Relaxed point defects in K3DySc2O6 (P63/mcm)

Each is one defect in a periodic cell, named by the atoms that it adds and removes. Nearby atoms may have rearranged, and its site needn't be the most stable one. Unless it was free, the lattice is the bulk crystal's, which may come from another functional.

One O vacancy (Dy6K18O35Sc12, charge +2), loosely relaxed in r2SCAN:
71
Lattice="8.5508 4.9368 0 0 9.8736 0 0 0 12.286" pbc="T T T"
Dy 2.845 4.934 0.046
Sc 5.717 6.593 0.033
Sc 8.549 8.234 0.01
Dy 5.699 9.874 0.028
Sc 8.539 11.512 0.009
Sc 5.724 13.154 0.033
O 1.898 3.175 1.103
O 4.853 4.934 1.077
O 7.585 6.611 1.09
O 1.897 6.7 1.095
O 4.675 8.134 1.087
O 7.677 9.871 1.114
O 4.673 11.615 1.085
O 7.59 13.136 1.098
K 3.814 3.304 3.104
K 0.95 4.938 3.106
K 6.644 4.937 3.098
K 3.814 6.57 3.103
K 6.652 8.22 3.102
K 3.833 9.876 3.14
K 6.65 11.528 3.1
K 0.913 1.7 3.155
K 0.915 8.172 3.154
O 1.858 3.224 5.027
O 4.834 4.934 5.038
O 1.856 6.65 5.032
O 7.561 6.658 5.033
O 4.709 8.167 5.017
O 1.975 9.871 4.983
O 7.683 9.871 5.029
O 4.706 11.581 5.021
O 7.564 13.088 5.029
Sc 2.848 1.651 6.14
Sc 0.002 3.298 6.148
Dy 2.851 4.936 6.141
Sc 5.696 6.583 6.134
Sc 2.857 8.221 6.141
Dy 0 9.872 6.144
Dy 5.707 9.874 6.143
Sc 8.544 11.511 6.149
Sc 5.705 13.162 6.134
O 0.994 1.712 7.249
O 3.842 3.209 7.246
O 6.573 4.938 7.243
O 0.997 8.159 7.245
O 3.711 9.875 7.245
O 0.867 4.937 7.256
O 3.839 6.66 7.251
O 6.692 8.159 7.251
O 6.689 11.586 7.257
K 1.88 3.303 9.167
K 4.762 4.934 9.169
K 1.88 6.568 9.166
K 7.6 6.607 9.166
K 4.768 8.232 9.159
K 1.907 9.871 9.187
K 7.612 9.871 9.215
K 4.766 11.512 9.159
K 7.601 13.139 9.165
O 3.86 3.26 11.136
O 3.859 6.611 11.133
O 1.03 1.685 11.236
O 0.88 4.938 11.227
O 6.583 4.939 11.154
O 1.032 8.181 11.236
O 6.688 8.156 11.219
O 6.684 11.59 11.214
O 3.586 9.875 11.357
Sc 2.938 1.833 12.14
Dy 8.425 4.932 12.149
Sc 2.943 8.042 12.14

One O vacancy (Dy6K18O35Sc12, charge +1, atomic moments summing to 0.5 μB), relaxed in r2SCAN:
71
Lattice="8.5508 4.9368 0 0 9.8736 0 0 0 12.286" pbc="T T T"
Sc 0.002 3.297 0.003
Dy 2.85 4.937 0.015
Sc 0 6.576 0.004
Sc 5.72 6.59 0.02
Dy 5.703 9.874 0.009
Sc 5.721 13.157 0.017
O 1.881 3.21 1.097
O 4.845 4.937 1.085
O 7.565 6.639 1.094
O 1.882 6.664 1.096
O 4.697 8.14 1.088
O 7.681 9.872 1.108
O 4.7 11.602 1.092
O 7.569 13.106 1.098
K 0.923 1.692 3.121
K 3.809 3.293 3.087
K 0.95 4.938 3.089
K 6.65 4.936 3.086
K 3.808 6.579 3.088
K 0.924 8.181 3.122
K 6.649 8.224 3.09
K 3.808 9.874 3.11
K 6.649 11.523 3.088
O 1.86 3.223 5.037
O 4.833 4.936 5.036
O 1.86 6.649 5.038
O 7.558 6.656 5.036
O 4.708 8.159 5.029
O 1.978 9.873 5.019
O 7.683 9.873 5.033
O 4.708 11.586 5.03
O 7.558 13.09 5.036
Dy 0 -0.001 6.144
Sc 2.85 1.647 6.143
Sc 0 3.294 6.146
Dy 2.853 4.936 6.142
Sc 5.7 6.582 6.139
Sc 2.852 8.225 6.143
Dy 5.703 9.873 6.142
Sc 8.548 11.515 6.146
Sc 5.702 13.164 6.139
O 6.57 4.936 7.249
O 0.992 8.158 7.249
O 0.992 1.715 7.25
O 3.841 3.216 7.251
O 0.867 4.936 7.252
O 3.842 6.657 7.252
O 6.691 8.159 7.251
O 3.718 9.873 7.25
O 6.69 11.587 7.252
K 1.888 3.295 9.184
K 4.763 4.936 9.189
K 1.887 6.576 9.183
K 7.603 6.595 9.187
K 4.761 8.233 9.18
K 1.905 9.872 9.199
K 7.609 9.872 9.209
K 4.76 11.513 9.18
K 7.603 13.149 9.187
O 3.845 6.641 11.149
O 1.016 1.696 11.212
O 3.848 3.231 11.155
O 0.874 4.936 11.196
O 6.592 4.931 11.172
O 1.014 8.177 11.212
O 6.692 8.158 11.191
O 6.692 11.587 11.191
O 3.651 9.874 11.266
Sc 2.909 1.76 12.195
Dy 8.483 4.937 12.217
Sc 2.911 8.113 12.193

One Dy vacancy (Dy5K18O36Sc12, charge -3), loosely relaxed in r2SCAN:
71
Lattice="8.5508 4.9368 0 0 9.8736 0 0 0 12.286" pbc="T T T"
Sc 5.783 6.536 -0.001
Sc 2.771 8.27 -0.001
Dy 5.706 9.87 0.012
O 4.716 8.173 1.108
O 7.669 9.87 1.108
O 4.717 11.571 1.106
O 1.865 3.224 1.171
O 4.83 4.932 1.161
O 1.861 6.646 1.168
O 7.464 6.821 1.175
O 2.181 9.87 1.175
O 7.467 12.924 1.181
K 0.905 1.563 2.913
K 6.744 4.937 2.912
K 0.907 8.307 2.913
K 3.819 3.264 3.011
K 0.921 4.936 3.013
K 3.817 6.605 3.011
K 6.629 8.265 3.052
K 3.848 9.873 3.057
K 6.629 11.477 3.056
O 1.855 3.206 5.019
O 4.847 4.932 5.023
O 1.853 6.663 5.025
O 7.557 6.655 5.049
O 1.987 9.869 5.048
O 7.562 13.09 5.045
O 4.719 8.166 5.058
O 7.671 9.868 5.061
O 4.716 11.577 5.061
Sc 0.007 3.284 6.141
Dy 2.852 4.933 6.094
Sc 5.701 6.579 6.141
Sc 2.854 8.226 6.141
Dy 0.002 9.872 6.141
Sc 2.845 11.515 6.139
Sc 8.548 11.52 6.139
Sc 5.709 13.162 6.139
Dy 5.702 9.872 6.185
O 0.994 1.716 7.236
O 3.839 3.228 7.218
O 0.883 4.937 7.22
O 6.567 4.935 7.233
O 3.835 6.639 7.223
O 0.996 8.151 7.231
O 6.701 8.143 7.256
O 3.706 9.873 7.258
O 6.699 11.599 7.262
K 1.926 3.329 9.225
K 4.705 4.932 9.224
K 1.924 6.541 9.228
K 4.736 8.2 9.27
K 7.633 9.87 9.267
K 4.734 11.542 9.27
K 7.647 6.498 9.369
K 1.808 9.869 9.371
K 7.647 13.241 9.367
O 1.09 1.883 11.101
O 6.371 4.934 11.108
O 1.089 7.984 11.106
O 6.693 8.161 11.112
O 3.725 9.872 11.118
O 6.69 11.579 11.109
O 3.838 3.234 11.178
O 0.885 4.934 11.173
O 3.837 6.631 11.172
Sc 2.767 1.6 12.283
Sc 0.006 3.195 12.284
Dy 2.846 4.936 12.27
Sc 8.547 11.613 12.283
Sc 5.789 13.203 12.283

One Dy vacancy (Dy5K18O36Sc12, charge -2, atomic moments summing to 0.8 μB), loosely relaxed in r2SCAN:
71
Lattice="8.5508 4.9368 0 0 9.8736 0 0 0 12.286" pbc="T T T"
Sc 5.763 6.548 0.004
Sc 8.548 8.158 0.015
Dy 5.704 9.873 0.008
Sc 2.794 11.48 0.01
O 4.83 4.931 1.149
O 1.861 6.646 1.148
O 4.714 8.169 1.11
O 7.674 9.883 1.108
O 4.723 11.584 1.107
O 1.864 3.221 1.157
O 7.462 6.82 1.175
O 2.176 9.87 1.173
O 7.471 12.933 1.167
K 0.91 1.575 2.943
K 6.728 4.938 2.941
K 0.916 8.292 2.941
K 3.814 3.269 3.031
K 0.928 4.936 3.03
K 3.814 6.602 3.029
K 6.63 8.27 3.076
K 3.848 9.875 3.078
K 6.633 11.484 3.077
O 1.855 3.205 5.015
O 4.848 4.932 5.018
O 1.852 6.663 5.02
O 7.558 6.654 5.042
O 1.987 9.869 5.041
O 7.562 13.09 5.037
O 4.719 8.166 5.054
O 7.672 9.87 5.057
O 4.717 11.577 5.057
Sc 0.006 3.282 6.139
Dy 2.852 4.933 6.092
Sc 5.702 6.578 6.139
Sc 2.853 8.226 6.14
Dy 0.002 9.871 6.14
Sc 2.844 11.515 6.138
Sc 8.548 11.522 6.14
Sc 5.71 13.162 6.139
Dy 5.702 9.872 6.186
O 0.994 1.715 7.242
O 3.838 3.227 7.221
O 0.883 4.935 7.222
O 6.567 4.935 7.238
O 3.836 6.638 7.225
O 0.996 8.151 7.236
O 6.702 8.142 7.259
O 3.706 9.873 7.261
O 6.7 11.6 7.264
K 1.923 3.322 9.204
K 4.706 4.93 9.204
K 1.923 6.536 9.205
K 7.636 6.513 9.341
K 4.74 8.203 9.253
K 1.825 9.865 9.34
K 7.626 9.87 9.25
K 4.74 11.537 9.25
K 7.643 13.23 9.34
O 1.084 1.871 11.118
O 6.377 4.935 11.11
O 1.091 7.985 11.107
O 6.694 8.16 11.135
O 3.725 9.875 11.133
O 6.69 11.584 11.126
O 3.832 3.222 11.178
O 0.879 4.923 11.176
O 3.838 6.636 11.172
Dy 2.85 4.934 12.275
Sc 0.006 6.65 12.268
Sc 2.791 8.259 12.279
Sc 5.761 13.198 12.274

One Sc vacancy (Dy6K18O36Sc11, charge -3), loosely relaxed in r2SCAN:
71
Lattice="8.5508 4.9368 0 0 9.8736 0 0 0 12.286" pbc="T T T"
Sc 5.705 13.157 0.011
O 4.782 4.885 1.085
O 4.778 11.568 1.087
O 7.547 13.163 1.09
O 2.154 3.146 1.248
O 7.349 6.432 1.244
O 1.868 6.644 1.16
O 4.711 8.166 1.166
O 1.975 9.864 1.16
O 7.6 10.16 1.247
K 0.896 1.694 2.95
K 6.725 8.248 2.95
K 0.934 4.863 2.952
K 3.822 6.551 3.011
K 0.918 8.221 3.013
K 3.816 9.904 3.011
K 3.888 3.27 3.057
K 6.589 4.871 3.059
K 6.626 11.604 3.056
O 1.862 3.214 5.043
O 1.855 6.643 5.024
O 7.554 6.654 5.049
O 4.721 8.159 5.017
O 1.978 9.877 5.023
O 7.687 9.875 5.046
O 4.834 4.925 5.075
O 4.716 11.593 5.074
O 7.554 13.096 5.072
Dy 0.001 0.007 6.141
Sc 2.846 1.647 6.141
Sc 0.005 3.291 6.14
Dy 2.843 4.931 6.141
Sc 5.698 6.585 6.141
Sc 2.857 8.224 6.096
Dy 5.709 9.868 6.143
Sc 8.547 11.514 6.142
Sc 5.704 13.16 6.188
O 0.996 1.717 7.237
O 0.866 4.94 7.236
O 3.834 6.655 7.212
O 6.694 8.15 7.234
O 1.001 8.158 7.207
O 3.718 9.865 7.209
O 3.834 3.219 7.26
O 6.575 4.944 7.259
O 6.694 11.579 7.264
K 1.927 6.667 9.225
K 4.668 8.206 9.225
K 1.962 9.807 9.226
K 1.828 3.31 9.335
K 4.737 4.962 9.27
K 7.656 6.628 9.332
K 7.62 9.796 9.331
K 4.729 11.486 9.271
K 7.637 13.157 9.27
O 1.2 1.494 11.037
O 0.953 5.227 11.035
O 6.403 8.082 11.035
O 3.845 3.227 11.122
O 6.577 4.931 11.122
O 6.682 11.579 11.116
O 3.773 6.626 11.19
O 1.009 8.222 11.197
O 3.77 9.822 11.195
Dy 0.001 0.141 12.283
Sc 2.843 1.648 12.284
Dy 2.726 4.861 12.283
Sc 5.702 6.584 12.282
Sc 2.859 8.221 12.271
Dy 5.829 9.797 12.284
Sc 8.548 11.51 12.284

One Sc vacancy (Dy6K18O36Sc11, charge -2, atomic moments summing to 0.8 μB), loosely relaxed in r2SCAN:
71
Lattice="8.5508 4.9368 0 0 9.8736 0 0 0 12.286" pbc="T T T"
Dy 2.747 4.868 0.008
Dy 5.81 9.81 0
Sc 8.536 11.546 0.02
Sc 5.705 13.16 0.002
O 4.785 4.894 1.09
O 1.865 6.646 1.147
O 4.708 8.16 1.146
O 1.98 9.86 1.143
O 4.771 11.566 1.094
O 7.55 13.171 1.099
O 2.146 3.138 1.241
O 7.35 6.451 1.23
O 7.607 10.157 1.243
K 0.908 1.678 2.977
K 0.941 4.874 2.98
K 3.816 6.56 3.028
K 0.927 8.222 3.03
K 6.707 8.252 2.979
K 3.812 9.896 3.028
K 3.878 3.275 3.077
K 6.596 4.884 3.078
K 6.629 11.601 3.078
O 1.862 3.213 5.037
O 1.856 6.642 5.023
O 7.555 6.654 5.042
O 4.722 8.158 5.016
O 1.978 9.877 5.021
O 7.689 9.873 5.04
O 4.835 4.925 5.069
O 4.716 11.593 5.068
O 7.555 13.098 5.068
Dy 0.002 0.008 6.143
Sc 2.848 1.647 6.141
Sc 0.006 3.29 6.141
Dy 2.844 4.928 6.14
Sc 5.699 6.584 6.141
Sc 2.858 8.225 6.096
Dy 5.711 9.868 6.14
Sc 8.547 11.514 6.141
Sc 5.703 13.16 6.186
O 0.998 1.717 7.243
O 0.866 4.94 7.243
O 3.834 6.654 7.217
O 6.694 8.15 7.239
O 1.002 8.157 7.211
O 3.721 9.865 7.213
O 3.835 3.219 7.263
O 6.575 4.944 7.26
O 6.694 11.578 7.266
K 1.92 6.654 9.204
K 4.678 8.206 9.206
K 1.96 9.808 9.205
K 1.847 3.307 9.304
K 4.741 4.953 9.252
K 7.651 6.618 9.302
K 7.607 9.811 9.303
K 4.734 11.494 9.256
K 7.628 13.158 9.254
O 1.202 1.502 11.038
O 6.414 8.074 11.043
O 3.846 3.225 11.139
O 6.574 4.932 11.136
O 0.939 5.22 11.051
O 6.685 11.585 11.136
O 3.772 6.619 11.184
O 1.002 8.212 11.192
O 3.773 9.823 11.188
Dy 0.01 0.12 12.273
Sc 5.669 6.572 12.272
Sc 2.855 8.22 12.279
Sc 2.865 11.501 12.275

One interstitial O atom (Dy6K18O37Sc12, charge -2), loosely relaxed in r2SCAN:
73
Lattice="8.5508 4.9368 0 0 9.8736 0 0 0 12.286" pbc="T T T"
Dy 0.004 9.871 0.467
O 1.886 3.26 1.05
O 4.787 4.933 1.047
O 1.882 6.612 1.048
O 7.445 6.854 0.972
O 2.218 9.871 0.971
O 7.447 12.892 0.977
O 4.708 8.151 1.08
O 7.692 9.872 1.079
O 4.706 11.595 1.079
O 0.004 9.871 2.542
K 3.808 3.281 3.035
K 0.942 4.935 3.034
K 3.806 6.588 3.033
K 6.678 8.183 3.034
K 3.748 9.873 3.035
K 6.677 11.564 3.036
K 1.103 1.911 3.124
K 6.346 4.94 3.123
K 1.104 7.958 3.125
O 4.706 8.145 5.037
O 7.696 9.87 5.039
O 4.704 11.598 5.04
O 1.886 3.259 5.126
O 4.788 4.932 5.129
O 1.883 6.61 5.13
O 7.515 6.728 5.09
O 2.072 9.869 5.089
O 7.519 13.018 5.085
Dy 0.003 9.872 5.931
Dy 5.702 9.873 6.117
Dy 2.852 4.935 6.218
Sc 5.704 6.59 6.182
Sc 2.86 8.233 6.181
Sc 8.548 8.225 6.181
Sc 2.852 11.51 6.181
Sc 8.539 11.519 6.181
Sc 5.712 13.153 6.181
O 0.972 1.679 7.227
O 6.61 4.936 7.222
O 0.974 8.189 7.222
O 3.856 3.197 7.299
O 0.847 4.936 7.301
O 3.852 6.669 7.304
O 6.683 8.176 7.273
O 3.744 9.873 7.275
O 6.681 11.567 7.279
K 1.884 3.257 9.216
K 4.789 4.932 9.216
K 1.882 6.611 9.217
K 4.767 8.249 9.202
K 7.575 9.87 9.203
K 4.765 11.493 9.203
K 7.633 6.524 9.255
K 1.838 9.87 9.255
K 7.634 13.219 9.255
O 3.844 3.219 11.088
O 0.871 4.936 11.085
O 3.842 6.648 11.081
O 6.669 8.198 11.069
O 3.772 9.872 11.067
O 6.667 11.543 11.063
O 0.99 1.713 11.204
O 6.57 4.937 11.209
O 0.994 8.155 11.209
Dy 2.851 4.938 12.212
Sc 5.706 6.59 12.218
Sc 2.859 8.235 12.217
Sc 8.547 8.225 12.217
Sc 2.852 11.509 12.215
Sc 8.537 11.521 12.215
Sc 5.715 13.152 12.215
Dy 5.703 9.873 12.265

One interstitial O atom (Dy6K18O37Sc12, charge -1, atomic moments summing to 0.9 μB), loosely relaxed in r2SCAN:
73
Lattice="8.5508 4.9368 0 0 9.8736 0 0 0 12.286" pbc="T T T"
Dy 8.54 14.785 0.172
O 7.457 12.904 0.88
O 7.507 6.805 1.044
O 2.144 9.899 1.045
O 1.871 3.232 1.094
O 4.808 4.924 1.06
O 1.866 6.623 1.058
O 4.716 8.16 1.11
O 7.706 9.884 1.071
O 4.715 11.613 1.073
O 8.249 14.29 2.244
K 0.919 1.585 3.044
K 6.677 8.33 3.049
K 3.878 9.944 3.049
K 6.795 11.769 3.042
K 3.795 3.267 3.056
K 0.937 4.916 3.055
K 3.784 6.554 3.052
K 6.318 5.302 3.167
K 1.426 8.119 3.164
O 1.858 3.217 5.046
O 4.701 8.139 5.028
O 7.689 9.885 5.041
O 4.72 11.599 5.047
O 4.788 4.917 5.124
O 1.866 6.604 5.123
O 7.542 6.69 5.074
O 2.025 9.873 5.073
O 7.549 13.07 5.144
Dy 5.709 9.876 6.131
Dy 8.549 14.805 6.096
Sc 2.847 1.643 6.154
Sc 0.001 3.289 6.154
Dy 2.839 4.916 6.191
Sc 5.69 6.591 6.193
Sc 2.865 8.222 6.193
Sc 8.541 11.516 6.179
Sc 5.707 13.156 6.178
O 0.987 1.709 7.245
O 3.837 3.197 7.285
O 0.855 4.92 7.286
O 6.583 4.952 7.266
O 3.844 6.655 7.295
O 0.998 8.173 7.264
O 6.68 8.157 7.259
O 3.731 9.863 7.256
O 6.675 11.561 7.288
K 1.889 3.265 9.217
K 4.765 4.939 9.218
K 1.9 6.593 9.217
K 7.622 6.566 9.241
K 4.764 8.245 9.217
K 1.879 9.881 9.238
K 7.587 9.851 9.199
K 4.743 11.492 9.199
K 7.616 13.186 9.237
O 3.834 3.23 11.111
O 0.889 4.932 11.109
O 3.849 6.66 11.136
O 6.676 8.182 11.124
O 3.752 9.87 11.123
O 6.668 11.545 11.066
O 0.992 1.709 11.197
O 6.577 4.96 11.184
O 1.014 8.171 11.184
Sc 5.666 3.295 12.203
Sc 0.028 6.549 12.203
Sc 5.711 6.608 12.246
Sc 2.874 8.249 12.245
Sc 0.004 3.284 12.253
Dy 2.855 4.937 12.25
Dy 5.72 9.903 12.27
Sc 2.849 11.513 12.252

One interstitial K atom (Dy6K19O36Sc12, charge +1), loosely relaxed in r2SCAN:
73
Lattice="8.5508 4.9368 0 0 9.8736 0 0 0 12.286" pbc="T T T"
Sc 5.723 6.627 0.006
O 1.901 3.215 1.047
O 2.046 9.954 1.044
O 4.684 11.65 1.042
O 4.858 4.962 1.11
O 1.884 6.684 1.132
O 7.6 6.705 1.111
O 4.72 8.212 1.119
O 7.7 9.927 1.137
O 7.596 13.145 1.135
K 0.956 1.524 3.069
K 3.691 3.429 3.069
K 0.935 4.28 3.068
K 6.703 5.04 3.069
K 0.036 6.643 3.07
K 3.872 6.566 3.069
K 6.616 8.262 3.069
K 1.648 8.58 3.068
K 3.997 9.998 3.069
K 6.091 11.948 3.067
O 4.858 4.961 5.028
O 1.883 6.685 5.005
O 7.601 6.705 5.028
O 4.719 8.212 5.019
O 7.7 9.927 5.001
O 7.595 13.144 5.003
O 1.901 3.216 5.092
O 2.046 9.954 5.095
O 4.685 11.65 5.096
Dy 0.029 0.036 6.148
Sc 5.723 6.628 6.131
Dy 5.733 9.92 6.147
Sc 2.871 1.691 6.201
Sc 0.02 3.317 6.176
Sc 5.72 3.35 6.18
Dy 2.868 4.985 6.151
Sc 0.022 6.627 6.178
Sc 2.903 8.269 6.181
O 0.882 4.989 7.247
O 6.596 4.991 7.236
O 3.874 6.692 7.242
O 1.019 8.189 7.244
O 6.714 8.198 7.235
O 6.726 11.638 7.249
O 0.986 1.759 7.281
O 3.88 3.292 7.279
O 3.763 9.894 7.279
K 1.922 3.345 9.213
K 4.788 4.998 9.213
K 1.932 6.625 9.213
K 7.606 6.626 9.213
K 4.791 8.256 9.213
K 1.92 9.909 9.212
K 7.62 9.912 9.213
K 4.785 11.561 9.212
K 7.625 13.215 9.212
O 0.987 1.758 11.142
O 3.88 3.29 11.144
O 3.763 9.894 11.145
O 0.882 4.988 11.179
O 6.597 4.989 11.19
O 3.873 6.693 11.184
O 1.018 8.188 11.182
O 6.714 8.199 11.191
O 6.727 11.638 11.176
Sc 2.872 1.691 12.223
Sc 0.022 3.315 12.248
Sc 5.718 3.349 12.245
Sc 0.021 6.625 12.249
Sc 2.903 8.271 12.244
Dy 0.03 0.037 12.277
Dy 2.869 4.982 12.272
Dy 5.732 9.922 12.278

One interstitial Dy atom (Dy7K18O36Sc12, charge +3), relaxed in r2SCAN:
73
Lattice="8.5508 4.9368 0 0 9.8736 0 0 0 12.286" pbc="T T T"
Dy 5.647 9.891 0.05
Sc 8.55 11.517 0.006
Dy 0.042 0.033 0.051
Dy 2.858 4.88 0.05
O 4.909 4.957 1.039
O 7.505 6.709 1.041
O 4.687 8.078 1.039
O 1.887 6.667 1.109
O 7.683 9.842 1.11
O 7.532 13.107 1.11
O 2.118 3.167 1.376
O 1.896 10.126 1.38
O 4.536 11.391 1.378
Dy 2.852 1.649 2.94
K 0.267 2.308 3.127
K 4.713 3.552 3.126
K 0.995 5.073 3.054
K 6.942 5.101 3.068
K 3.801 6.253 3.069
K 0.819 8.196 3.053
K 6.364 8.393 3.066
K 3.579 8.959 3.126
K 6.75 11.413 3.055
O 2.262 3.217 4.612
O 1.785 10.225 4.609
O 4.509 11.243 4.612
O 1.893 6.673 5.017
O 7.687 9.831 5.016
O 7.528 13.108 5.016
O 4.938 4.977 5.134
O 7.475 6.719 5.133
O 4.695 8.046 5.134
Sc 2.853 11.518 6.036
Dy 0.061 0.046 6.058
Dy 2.865 4.862 6.058
Sc 0.001 6.578 6.117
Dy 5.632 9.899 6.059
Sc 5.703 6.581 6.208
Sc 5.827 3.409 6.256
Sc 2.89 8.062 6.257
Sc 8.388 8.271 6.257
O 1.035 1.787 7.121
O 3.885 3.146 7.12
O 3.635 9.872 7.119
O 0.892 4.918 7.185
O 0.994 8.182 7.185
O 6.671 11.577 7.184
O 6.653 4.925 7.307
O 3.795 6.587 7.306
O 6.66 8.231 7.307
K 1.926 3.294 9.177
K 4.736 4.907 9.223
K 1.853 6.547 9.218
K 7.625 6.582 9.223
K 4.732 8.25 9.223
K 1.88 9.895 9.176
K 7.601 9.927 9.218
K 4.744 11.488 9.174
K 7.652 13.134 9.219
O 1.01 1.76 11.221
O 3.87 3.178 11.222
O 0.888 4.917 11.224
O 6.623 4.918 11.151
O 3.8 6.614 11.152
O 0.996 8.183 11.224
O 6.678 8.212 11.151
O 3.668 9.867 11.222
O 6.666 11.58 11.225
Sc 5.787 3.373 12.205
Sc 5.701 6.582 12.25
Sc 2.875 8.11 12.204
Sc 8.436 8.26 12.205
Sc 2.85 11.517 12.207

One interstitial Sc atom (Dy6K18O36Sc13, charge +3), loosely relaxed in r2SCAN:
73
Lattice="8.5508 4.9368 0 0 9.8736 0 0 0 12.286" pbc="T T T"
Sc 0.035 3.419 0.007
Sc 0.036 6.694 -0.001
Sc 5.752 6.726 0.026
Dy 5.766 10.009 0.035
Dy 2.889 5.088 0.055
O 1.926 3.314 1.063
O 4.88 5.039 1.117
O 7.613 6.762 1.059
O 4.739 8.297 1.081
O 2.03 10.012 1.054
O 4.698 11.743 1.056
O 7.74 10.029 1.175
O 1.937 6.941 1.277
O 8.013 13.345 1.367
Sc 1.28 8.649 2.193
K 0.896 1.715 3.049
K 3.81 3.372 3.135
K 1.047 4.507 3.104
K 6.681 4.996 3.111
K 3.875 6.59 3.14
K 6.645 8.266 3.09
K 6.227 11.571 3.065
K 3.825 9.906 3.164
K 0.205 6.88 3.563
O 1.431 9.277 4.097
O 7.567 6.659 5.024
O 4.722 8.131 5.04
O 1.916 3.149 5.101
O 4.843 4.893 5.108
O 1.944 6.494 5.146
O 7.704 9.876 5.061
O 4.648 11.583 5.108
O 7.416 12.997 5.159
Dy 0.013 9.778 5.977
Sc 5.755 6.549 6.14
Sc 2.906 8.034 6.149
Sc 0.007 3.227 6.173
Dy 2.871 4.89 6.218
Dy 5.698 9.84 6.154
Sc 5.726 13.161 6.216
Sc 2.928 1.757 6.303
Sc 8.516 11.422 6.365
O 3.609 9.819 7.097
O 0.998 1.611 7.176
O 6.649 4.929 7.221
O 1.013 8.145 7.189
O 6.708 8.14 7.246
O 0.862 4.882 7.335
O 3.864 6.645 7.285
O 3.844 3.176 7.384
O 6.687 11.507 7.369
K 7.637 6.627 9.142
K 1.928 9.902 9.112
K 4.802 5.02 9.212
K 1.927 6.628 9.237
K 4.811 8.293 9.164
K 7.642 13.221 9.197
K 1.906 3.359 9.25
K 7.629 9.887 9.281
K 4.822 11.568 9.276
O 3.791 10.006 11.148
O 1.037 1.858 11.153
O 3.872 3.401 11.192
O 6.57 5.039 11.182
O 3.88 6.755 11.17
O 1.066 8.26 11.193
O 6.736 8.29 11.214
O 0.916 5.112 11.264
O 6.777 11.796 11.312
Dy 8.54 5.126 12.079
Sc 3.021 8.363 12.079
Sc 2.889 1.819 12.241
Sc 5.625 3.453 12.243

One interstitial Sc atom (Dy6K18O36Sc13, charge +2, atomic moments summing to 0.8 μB), loosely relaxed in r2SCAN:
73
Lattice="8.5508 4.9368 0 0 9.8736 0 0 0 12.286" pbc="T T T"
Dy 2.896 5.076 0.037
Sc 0.043 6.701 0.02
Sc 5.762 6.705 0.016
Dy 5.77 9.981 0.016
O 2.145 10.004 1.048
O 1.939 3.302 1.059
O 4.877 5.034 1.126
O 7.598 6.791 1.074
O 4.758 8.266 1.079
O 4.725 11.713 1.064
O 1.891 6.938 1.214
O 7.745 9.991 1.171
O 7.822 13.181 1.295
Sc 1.211 8.774 2.269
K 0.914 1.751 3.041
K 3.833 3.36 3.117
K 1.067 4.518 3.081
K 6.681 4.993 3.096
K 3.825 6.62 3.106
K 6.64 8.257 3.079
K 3.834 9.884 3.138
K 6.251 11.526 3.053
K 0.237 6.917 3.537
O 1.459 9.375 4.229
O 7.562 6.676 5.028
O 4.716 8.137 5.043
O 7.704 9.888 5.049
O 1.908 3.167 5.103
O 4.833 4.908 5.097
O 4.653 11.583 5.097
O 7.42 13.004 5.147
O 1.926 6.502 5.16
Dy 0.009 9.798 5.987
Sc 5.751 6.554 6.14
Sc 2.883 8.064 6.135
Dy 2.873 4.897 6.222
Sc 8.548 8.178 6.174
Dy 5.694 9.849 6.153
Sc 5.721 13.17 6.203
Sc 2.93 1.765 6.289
Sc 8.517 11.439 6.357
O 3.609 9.832 7.1
O 1.004 1.633 7.175
O 6.623 4.932 7.226
O 1.004 8.156 7.196
O 6.7 8.152 7.247
O 0.86 4.892 7.331
O 3.856 6.662 7.273
O 3.845 3.183 7.377
O 6.682 11.523 7.351
K 1.918 9.913 9.147
K 4.809 5.019 9.229
K 1.921 6.64 9.244
K 7.644 6.616 9.174
K 4.8 8.294 9.172
K 7.645 13.238 9.221
K 1.909 3.351 9.256
K 7.626 9.901 9.279
K 4.824 11.573 9.276
O 3.805 9.979 11.125
O 1.043 1.835 11.167
O 3.904 3.387 11.194
O 6.598 5.023 11.203
O 0.924 5.072 11.237
O 3.886 6.748 11.166
O 1.05 8.276 11.186
O 6.737 8.27 11.182
O 6.766 11.744 11.259
Sc 2.988 8.348 12.127
Dy 0.009 0.173 12.191
Sc 2.923 1.794 12.236
Sc 0.038 3.409 12.272
Sc 5.7 3.421 12.282

O in place of one K atom (Dy6K17O37Sc12, charge +1), loosely relaxed in r2SCAN:
72
Lattice="8.5508 4.9368 0 0 9.8736 0 0 0 12.286" pbc="T T T"
Dy 5.695 9.871 0.027
O 4.729 8.121 1.024
O 4.725 11.621 1.022
O 1.862 3.214 1.077
O 4.844 4.931 1.071
O 1.867 6.653 1.073
O 7.546 6.656 1.077
O 1.964 9.865 1.064
O 7.693 9.87 1.102
O 7.556 13.09 1.089
K 0.91 1.689 3.015
K 0.968 8.211 3.006
K 3.772 3.066 3.063
K 0.985 4.941 3.053
K 6.605 4.932 3.056
K 3.793 6.776 3.064
K 6.543 8.273 3.056
K 6.559 11.481 3.054
O 2.856 9.98 3.74
O 2.075 9.856 4.904
O 1.903 3.208 5.044
O 7.591 6.641 5.037
O 1.905 6.661 5.043
O 7.716 9.868 5.018
O 7.603 13.107 5.032
O 4.883 4.926 5.074
O 4.771 8.09 5.128
O 4.773 11.644 5.124
Sc 0.032 3.298 6.129
Dy 2.882 4.934 6.103
Sc 0.029 6.569 6.127
Sc 5.756 6.581 6.14
Dy 5.729 9.864 6.094
Sc 5.766 13.165 6.137
Sc 2.936 1.755 6.187
Dy 8.534 4.941 6.168
Sc 2.947 8.109 6.191
O 1.049 1.689 7.212
O 0.901 4.937 7.226
O 1.049 8.18 7.203
O 6.74 8.162 7.243
O 3.693 9.876 7.165
O 6.739 11.58 7.237
O 3.859 3.228 7.272
O 6.659 4.927 7.267
O 3.859 6.628 7.282
K 1.899 3.297 9.219
K 4.771 4.927 9.208
K 1.897 6.57 9.215
K 7.631 6.6 9.212
K 4.777 8.233 9.219
K 1.926 9.87 9.203
K 7.621 9.871 9.2
K 4.782 11.505 9.221
K 7.637 13.139 9.212
O 3.838 3.222 11.142
O 6.588 4.935 11.141
O 3.835 6.638 11.138
O 0.994 1.705 11.173
O 0.869 4.938 11.171
O 1.003 8.164 11.176
O 6.705 8.165 11.16
O 3.72 9.87 11.174
O 6.707 11.576 11.16
Sc 2.875 1.66 12.277
Sc 0.001 3.303 12.271
Dy 2.862 4.929 12.284
Dy 8.525 4.934 12.261
Sc 5.692 6.584 12.259
Sc 2.88 8.21 12.276
Sc 8.543 11.507 12.279
Sc 5.7 13.151 12.262
